Relaxed structures: Fm-3m MgSe(100) on P21/c La2Si2O7(011)

6 cells of MgSe(100) on 1 of La2Si2O7(011), with [001] along [100]; the film is strained by −0.5% and −3.5% in the plane and +1.4% along its normal. The learned potential PET-MAD placed the film on the substrate, for up to three pairs of terminations. DFT then relaxed up to 6 Å on each side of the interface, with the rest of the substrate held and the rest of the film rigid, and the same atoms of each slab alone.

The interface (24 La, 42 Mg, 84 O, 42 Se and 24 Si atoms), relaxed in r2SCAN+rVV10:
216
Lattice="5.4243 0 0 -0.0936 15.7818 0 0 0 53.76" pbc="T T F"
La 4.159 8.813 6.897
La 4.361 2.788 7.103
O 2.598 10.458 7.114
O 1.254 2.454 7.33
O -0.059 10.707 7.473
O 0.51 7.665 7.556
O 4.003 0.796 7.716
La 3.93 12.674 8.106
Si 1.398 10.665 8.207
O 2.923 4.249 8.301
O 0.158 4.462 8.373
O 3.037 7.548 8.421
Si 1.486 3.535 8.506
Si 1.482 7.847 8.847
O 5.3 14.545 8.781
O 1.75 12.05 8.939
Si 4.056 15.571 8.963
O 2.789 14.564 9.097
O 1.398 9.43 9.277
La 4.201 5.778 9.748
O 1.453 2.929 10.048
O 0.997 6.945 10.081
O 4.534 12.316 10.193
O 4.272 0.711 10.311
La 1.281 13.653 10.687
O 3.96 10.018 11.268
Si 1.524 3.777 11.435
O 2.748 4.847 11.433
O 3.736 7.356 11.52
Si 4.138 11.605 11.581
O 0.158 4.639 11.714
Si 4.211 0.273 11.862
O 2.79 12.223 12.246
O -0.082 15.005 12.212
Si 3.972 8.756 12.257
O 2.753 15.262 12.288
La 1.401 6.818 12.412
O -0.044 11.924 12.577
O 1.871 2.879 12.726
O 4.497 1.539 12.817
O 5.337 8.669 13.152
O 2.748 8.839 13.36
La 4.075 3.812 13.552
La 1.358 0.878 13.711
La 4.066 13.662 13.984
La 1.349 10.728 14.144
O 2.677 5.701 14.335
O 0.087 5.87 14.543
O 0.927 13.001 14.878
O 3.553 11.661 14.969
O 0.044 2.616 15.118
La 4.023 7.722 15.283
O 2.634 2.317 15.449
Si 1.452 5.784 15.438
O 2.578 15.059 15.407
O -0.011 15.317 15.483
Si 1.214 14.267 15.832
O 5.299 9.881 15.94
Si 1.278 2.92 16.131
O 1.738 7.153 16.238
Si 3.943 10.743 16.234
O 2.71 9.691 16.344
O 1.448 4.509 16.44
La 4.108 0.986 16.923
O 1.217 13.835 17.395
O 0.888 2.108 17.466
O 4.537 7.585 17.509
O 4.113 11.64 17.58
La 1.317 8.707 18.052
O 3.976 5.184 18.535
O 2.715 0.002 18.631
O 3.686 2.54 18.737
Si 1.388 14.732 18.741
Si 4.147 6.773 18.844
O 0.031 15.594 19.035
Si 4.117 11.208 19.143
Si 3.973 3.909 19.537
O 2.79 7.377 19.526
O 5.342 10.158 19.492
O 2.753 10.415 19.568
La 1.401 1.971 19.692
O 5.38 7.077 19.857
O 1.778 13.814 20.006
O 4.404 12.474 20.097
O 5.337 3.823 20.433
O 2.748 3.993 20.64
La 3.982 14.747 20.831
La 1.264 11.813 20.991
La 4.066 8.816 21.264
La 1.349 5.881 21.424
O 2.677 0.854 21.615
O 0.087 1.024 21.823
O 3.553 6.814 22.249
O 0.927 8.154 22.158
O -0.049 13.551 22.398
La 4.023 2.875 22.563
Si 1.448 0.946 22.687
O 2.578 10.213 22.687
O 2.492 13.273 22.71
O 0.011 10.43 22.775
Si 1.232 9.4 23.146
O 5.277 5.061 23.257
O 1.67 2.383 23.37
Si 1.17 13.902 23.421
O 2.691 4.852 23.508
Si 3.913 5.919 23.531
O 1.372 15.502 23.725
La 4.054 11.926 24.158
O 1.212 8.932 24.755
O 0.65 13.236 24.774
O 3.982 6.748 24.944
O 4.364 2.888 25.015
La 1.261 3.912 25.136
O 3.27 13.699 25.566
O 2.514 11.034 25.699
O 4.296 0.467 25.923
Si 1.259 10.076 25.968
O -0.054 10.981 26.047
Si 3.799 2.023 26.253
O 2.19 2.074 26.358
Si 4.058 6.061 26.46
O 2.69 5.247 26.637
O 0.042 5.321 26.556
Si 3.779 14.795 26.589
La 1.415 12.834 26.868
La 1.379 7.124 27.275
O 5.127 14.366 27.367
O 1.486 9.398 27.453
La 0.858 0.683 27.644
O 4.106 7.246 27.591
O 2.538 15.013 27.628
O 4.505 2.311 27.693
Mg 1.618 9.938 29.429
Mg 4.199 7.429 29.643
Mg 4.246 2.364 29.68
Se 4.345 10.06 29.935
Se 1.684 12.592 30.058
Se 1.682 2.087 30.184
Se 4.392 4.846 30.204
Se 1.565 7.343 30.171
Se 4.538 15.364 30.299
Mg 4.41 12.674 30.375
Mg 1.682 4.712 30.498
Mg 1.925 15.158 30.553
Mg 4.377 9.971 32.737
Se 1.667 10.009 32.949
Mg 1.712 2.119 33.035
Se 4.427 2.165 33.009
Se 1.697 4.765 33.049
Mg 4.41 4.788 32.953
Se 4.375 7.393 32.972
Mg 1.667 12.557 33.048
Se 4.383 12.653 32.978
Mg 4.44 15.349 33.008
Mg 1.663 7.435 33.068
Se 1.712 15.232 33.078
Se 1.728 2.128 35.767
Mg 4.44 2.128 35.767
Mg 1.713 4.758 35.767
Se 4.425 4.758 35.767
Se 1.697 7.389 35.767
Mg 4.409 7.389 35.767
Mg 1.681 10.019 35.767
Se 4.394 10.019 35.767
Se 1.666 12.649 35.767
Mg 4.378 12.649 35.767
Mg 1.65 15.28 35.767
Se 4.362 15.28 35.767
Mg 1.728 2.128 38.531
Se 4.44 2.128 38.531
Se 1.713 4.758 38.531
Mg 4.425 4.758 38.531
Mg 1.697 7.389 38.531
Se 4.409 7.389 38.531
Se 1.681 10.019 38.531
Mg 4.394 10.019 38.531
Mg 1.666 12.649 38.531
Se 4.378 12.649 38.531
Se 1.65 15.28 38.531
Mg 4.362 15.28 38.531
Se 1.728 2.128 41.294
Mg 4.44 2.128 41.294
Mg 1.713 4.758 41.294
Se 4.425 4.758 41.294
Se 1.697 7.389 41.294
Mg 4.409 7.389 41.294
Mg 1.681 10.019 41.294
Se 4.394 10.019 41.294
Se 1.666 12.649 41.294
Mg 4.378 12.649 41.294
Mg 1.65 15.28 41.294
Se 4.362 15.28 41.294
Se 4.442 2.126 44.017
Se 1.714 4.756 44.017
Se 4.411 7.386 44.017
Se 1.683 10.017 44.017
Se 4.379 12.647 44.017
Se 1.652 15.277 44.017
Mg 1.732 2.127 44.132
Mg 4.428 4.757 44.132
Mg 1.701 7.388 44.132
Mg 4.397 10.018 44.132
Mg 1.669 12.648 44.132
Mg 4.366 15.279 44.132
Mg 4.44 2.127 46.662
Mg 1.712 4.757 46.662
Mg 4.409 7.388 46.662
Mg 1.681 10.018 46.662
Mg 4.377 12.648 46.662
Mg 1.65 15.278 46.662
Se 1.727 2.126 46.897
Se 4.423 4.756 46.897
Se 1.696 7.386 46.897
Se 4.392 10.016 46.897
Se 1.664 12.647 46.897
Se 4.361 15.277 46.897

The strained slab of Fm-3m MgSe(100) alone (42 Mg and 42 Se atoms), relaxed in r2SCAN+rVV10:
84
Lattice="5.4243 0 0 -0.0936 15.7818 0 0 0 30.24" pbc="T T F"
Se 1.71 2.108 6.734
Se 4.407 4.738 6.734
Se 1.679 7.368 6.734
Se 4.375 9.998 6.734
Se 1.647 12.629 6.734
Se 4.344 15.259 6.734
Mg 4.423 2.108 6.986
Mg 1.695 4.738 6.986
Mg 4.392 7.368 6.986
Mg 1.663 9.999 6.986
Mg 4.36 12.629 6.986
Mg 1.632 15.259 6.986
Mg 1.71 2.108 9.52
Mg 4.406 4.738 9.52
Mg 1.679 7.369 9.52
Mg 4.375 9.999 9.519
Mg 1.647 12.629 9.52
Mg 4.344 15.259 9.52
Se 4.422 2.108 9.622
Se 1.694 4.738 9.622
Se 4.391 7.368 9.622
Se 1.663 9.999 9.622
Se 4.359 12.629 9.622
Se 1.631 15.259 9.622
Se 1.709 2.108 12.356
Mg 4.421 2.108 12.356
Mg 1.693 4.738 12.356
Se 4.405 4.738 12.356
Se 1.677 7.369 12.356
Mg 4.389 7.369 12.356
Mg 1.662 9.999 12.356
Se 4.374 9.999 12.356
Se 1.646 12.629 12.356
Mg 4.358 12.629 12.356
Mg 1.631 15.26 12.356
Se 4.343 15.26 12.356
Mg 1.709 2.108 15.119
Se 4.421 2.108 15.119
Se 1.693 4.738 15.119
Mg 4.405 4.738 15.119
Mg 1.677 7.369 15.119
Se 4.389 7.369 15.119
Se 1.662 9.999 15.119
Mg 4.374 9.999 15.119
Mg 1.646 12.629 15.119
Se 4.358 12.629 15.119
Se 1.631 15.26 15.119
Mg 4.343 15.26 15.119
Se 1.709 2.108 17.883
Mg 4.421 2.108 17.883
Mg 1.693 4.738 17.883
Se 4.405 4.738 17.883
Se 1.677 7.369 17.883
Mg 4.389 7.369 17.883
Mg 1.662 9.999 17.883
Se 4.374 9.999 17.883
Se 1.646 12.629 17.883
Mg 4.358 12.629 17.883
Mg 1.631 15.26 17.883
Se 4.343 15.26 17.883
Se 4.422 2.106 20.606
Se 1.694 4.736 20.606
Se 4.391 7.366 20.606
Se 1.663 9.997 20.606
Se 4.36 12.627 20.606
Se 1.632 15.257 20.606
Mg 1.712 2.107 20.721
Mg 4.409 4.737 20.721
Mg 1.681 7.368 20.721
Mg 4.378 9.998 20.721
Mg 1.65 12.628 20.721
Mg 4.346 15.259 20.721
Mg 4.42 2.107 23.251
Mg 1.692 4.737 23.251
Mg 4.389 7.367 23.251
Mg 1.661 9.998 23.251
Mg 4.358 12.628 23.251
Mg 1.63 15.258 23.251
Se 1.707 2.106 23.485
Se 4.404 4.736 23.485
Se 1.676 7.366 23.485
Se 4.373 9.996 23.485
Se 1.645 12.627 23.485
Se 4.341 15.257 23.485
